Relaxed structures: Fm-3m MgSe(100) on Fd-3m C(100)

4 cells of MgSe(100) on 9 of C(100), with [01-1] along [011]; the film is strained by −2.1% and −2.1% in the plane and +1.4% along its normal. The learned potential PET-MAD placed the film on the substrate, for up to three pairs of terminations. DFT then relaxed up to 6 Å on each side of the interface, with the rest of the substrate held and the rest of the film rigid, and the same atoms of each slab alone.

The interface (144 C, 18 H, 28 Mg and 28 Se atoms), relaxed in r2SCAN+rVV10:
218
Lattice="7.5494 0 0 0 7.5494 0 0 0 48" pbc="T T F"
H 2.271 1.26 7.306
H 4.787 1.26 7.306
H 7.304 1.26 7.306
H 2.271 3.776 7.306
H 4.787 3.776 7.306
H 7.304 3.776 7.306
H 2.271 6.293 7.306
H 4.787 6.293 7.306
H 7.304 6.293 7.306
H 1.154 1.255 8.071
H 3.671 1.255 8.071
H 6.187 1.255 8.071
H 1.154 3.772 8.071
H 3.671 3.772 8.071
H 6.187 3.772 8.071
H 1.154 6.288 8.071
H 3.671 6.288 8.071
H 6.187 6.288 8.071
C 0.148 1.259 8.323
C 2.665 1.259 8.323
C 5.181 1.259 8.323
C 0.148 3.775 8.323
C 2.665 3.775 8.323
C 5.181 3.775 8.323
C 0.148 6.292 8.323
C 2.665 6.292 8.323
C 5.181 6.292 8.323
C 2.511 0.001 9.158
C 5.028 0.001 9.158
C 7.544 0.001 9.158
C 2.511 2.517 9.158
C 5.028 2.517 9.158
C 7.544 2.517 9.158
C 2.511 5.034 9.158
C 5.028 5.034 9.158
C 7.544 5.034 9.158
C 1.256 0 10.057
C 3.773 0 10.057
C 6.289 0 10.057
C 1.256 2.517 10.057
C 3.773 2.517 10.057
C 6.289 2.517 10.057
C 1.256 5.033 10.057
C 3.773 5.033 10.057
C 6.289 5.033 10.057
C 1.259 1.258 10.94
C 3.775 1.258 10.94
C 6.292 1.258 10.94
C 1.259 3.775 10.94
C 3.775 3.775 10.94
C 6.292 3.775 10.94
C 1.259 6.291 10.94
C 3.775 6.291 10.94
C 6.292 6.291 10.94
C 0 1.258 11.828
C 2.516 1.258 11.828
C 5.033 1.258 11.828
C 0 3.774 11.828
C 2.516 3.774 11.828
C 5.033 3.774 11.828
C 0 6.291 11.828
C 2.516 6.291 11.828
C 5.033 6.291 11.828
C 0 0 12.714
C 2.517 0 12.714
C 5.033 0 12.714
C 0 2.517 12.714
C 2.517 2.517 12.714
C 5.033 2.517 12.714
C 0 5.033 12.714
C 2.517 5.033 12.714
C 5.033 5.033 12.714
C 1.258 0 13.603
C 3.775 0 13.603
C 6.291 0 13.603
C 1.258 2.517 13.603
C 3.775 2.517 13.603
C 6.291 2.517 13.603
C 1.258 5.033 13.603
C 3.775 5.033 13.603
C 6.291 5.033 13.603
C 1.258 1.258 14.493
C 3.775 1.258 14.493
C 6.291 1.258 14.493
C 1.258 3.775 14.493
C 3.775 3.775 14.493
C 6.291 3.775 14.493
C 1.258 6.291 14.493
C 3.775 6.291 14.493
C 6.291 6.291 14.493
C 0 1.258 15.383
C 2.517 1.258 15.383
C 5.033 1.258 15.383
C 0 3.775 15.383
C 2.517 3.775 15.383
C 5.033 3.775 15.383
C 0 6.291 15.383
C 2.517 6.291 15.383
C 5.033 6.291 15.383
C 0 0 16.273
C 2.517 0 16.273
C 5.033 0 16.273
C 0 2.517 16.273
C 2.517 2.517 16.273
C 5.033 2.517 16.273
C 0 5.033 16.273
C 2.517 5.033 16.273
C 5.033 5.033 16.273
C 1.258 0 17.162
C 3.775 0 17.162
C 6.291 0 17.162
C 1.258 2.517 17.162
C 3.775 2.517 17.162
C 6.291 2.517 17.162
C 1.258 5.033 17.162
C 3.775 5.033 17.162
C 6.291 5.033 17.162
C 3.762 1.258 18.031
C 6.302 1.258 18.03
C 3.763 3.777 18.038
C 6.297 3.776 18.04
C 3.761 6.29 18.037
C 6.298 6.29 18.04
C 1.257 1.258 18.079
C 1.26 3.777 18.082
C 1.259 6.289 18.083
C 5.037 1.258 18.847
C 5.031 3.772 18.87
C 5.03 6.293 18.867
C 2.521 1.258 18.977
C 7.543 1.261 18.987
C 2.525 3.779 18.985
C 7.542 3.775 18.99
C 2.524 6.283 18.984
C 7.542 6.292 18.991
C 5.029 0.019 19.689
C 5.028 2.496 19.69
C 5.014 5.034 19.702
C 7.515 0.009 19.897
C 2.535 2.528 19.879
C 7.515 2.511 19.899
C 2.546 5.032 19.913
C 7.509 5.032 19.899
C 2.537 7.535 19.877
C 6.189 0.014 20.712
C 3.868 2.519 20.665
C 6.189 2.506 20.714
C 3.88 5.032 20.737
C 6.2 5.035 20.718
C 3.869 7.546 20.665
C 1.281 2.518 20.829
C 1.282 7.543 20.826
C 1.289 5.029 20.86
C 4.158 1.258 21.438
C 5.77 3.766 21.387
C 5.769 6.303 21.386
C 5.777 1.26 21.546
C 4.285 3.753 21.492
C 4.283 6.312 21.492
C 1.091 3.762 21.609
C 1.094 6.299 21.607
C 1.259 1.255 21.7
Se 2.79 1.257 22.917
Se 6.103 1.256 23.539
Mg 0.292 3.346 23.541
Mg 0.292 6.713 23.539
Mg 4.16 3.439 23.767
Mg 4.16 6.622 23.766
Se 2.23 5.03 24.329
Se 6.093 5.03 24.38
Se 4.188 3.085 26.839
Se 4.188 6.977 26.839
Se 0.421 3.071 26.879
Mg 2.287 5.031 26.918
Se 0.421 6.99 26.879
Mg 6.106 5.031 26.951
Mg 2.307 1.256 27.113
Mg 6.077 1.256 27.096
Se 2.305 1.256 29.702
Se 6.08 1.256 29.702
Mg 0.418 3.144 29.702
Mg 4.192 3.144 29.702
Se 2.305 5.031 29.702
Se 6.08 5.031 29.702
Mg 0.418 6.918 29.702
Mg 4.192 6.918 29.702
Mg 2.305 1.256 32.466
Mg 6.08 1.256 32.466
Se 0.418 3.144 32.466
Se 4.192 3.144 32.466
Mg 2.305 5.031 32.466
Mg 6.08 5.031 32.466
Se 0.418 6.918 32.466
Se 4.192 6.918 32.466
Se 2.305 1.256 35.23
Se 6.08 1.256 35.23
Mg 0.418 3.144 35.23
Mg 4.192 3.144 35.23
Se 2.305 5.031 35.23
Se 6.08 5.031 35.23
Mg 0.418 6.918 35.23
Mg 4.192 6.918 35.23
Se 0.418 3.141 37.951
Se 4.192 3.141 37.951
Se 0.418 6.915 37.951
Se 4.192 6.915 37.951
Mg 2.305 1.256 38.069
Mg 6.08 1.256 38.069
Mg 2.305 5.03 38.069
Mg 6.08 5.03 38.069
Mg 0.414 3.142 40.602
Mg 4.189 3.142 40.602
Mg 0.414 6.916 40.602
Mg 4.189 6.916 40.602
Se 2.303 1.252 40.833
Se 6.078 1.252 40.833
Se 2.303 5.027 40.833
Se 6.078 5.027 40.833

The strained slab of Fm-3m MgSe(100) alone (28 Mg and 28 Se atoms), relaxed in r2SCAN+rVV10:
56
Lattice="7.5494 0 0 0 7.5494 0 0 0 30.24" pbc="T T F"
Se 2.348 1.252 6.724
Se 6.123 1.252 6.725
Se 2.348 5.027 6.725
Se 6.123 5.027 6.724
Mg 0.46 3.14 6.979
Mg 4.235 3.14 6.979
Mg 0.46 6.914 6.979
Mg 4.235 6.914 6.979
Mg 2.348 1.253 9.515
Mg 6.123 1.253 9.515
Mg 2.348 5.027 9.516
Mg 6.123 5.027 9.515
Se 0.461 3.14 9.619
Se 4.236 3.14 9.619
Se 0.461 6.915 9.619
Se 4.235 6.915 9.619
Se 2.348 1.254 12.355
Se 6.123 1.254 12.355
Mg 0.461 3.141 12.355
Mg 4.236 3.141 12.355
Se 2.348 5.029 12.355
Se 6.123 5.029 12.355
Mg 0.461 6.916 12.355
Mg 4.236 6.916 12.355
Mg 2.348 1.254 15.12
Mg 6.123 1.254 15.12
Se 0.461 3.141 15.12
Se 4.236 3.141 15.12
Mg 2.348 5.029 15.12
Mg 6.123 5.029 15.12
Se 0.461 6.916 15.12
Se 4.236 6.916 15.12
Se 2.348 1.254 17.884
Se 6.123 1.254 17.884
Mg 0.461 3.141 17.884
Mg 4.236 3.141 17.884
Se 2.348 5.029 17.884
Se 6.123 5.029 17.884
Mg 0.461 6.916 17.884
Mg 4.236 6.916 17.884
Se 0.461 3.138 20.604
Se 4.236 3.138 20.604
Se 0.461 6.913 20.604
Se 4.236 6.913 20.604
Mg 2.349 1.253 20.723
Mg 6.124 1.253 20.723
Mg 2.349 5.028 20.723
Mg 6.124 5.028 20.723
Mg 0.458 3.139 23.256
Mg 4.233 3.139 23.256
Mg 0.458 6.914 23.256
Mg 4.233 6.914 23.256
Se 2.346 1.25 23.486
Se 6.121 1.25 23.486
Se 2.346 5.025 23.486
Se 6.121 5.025 23.486
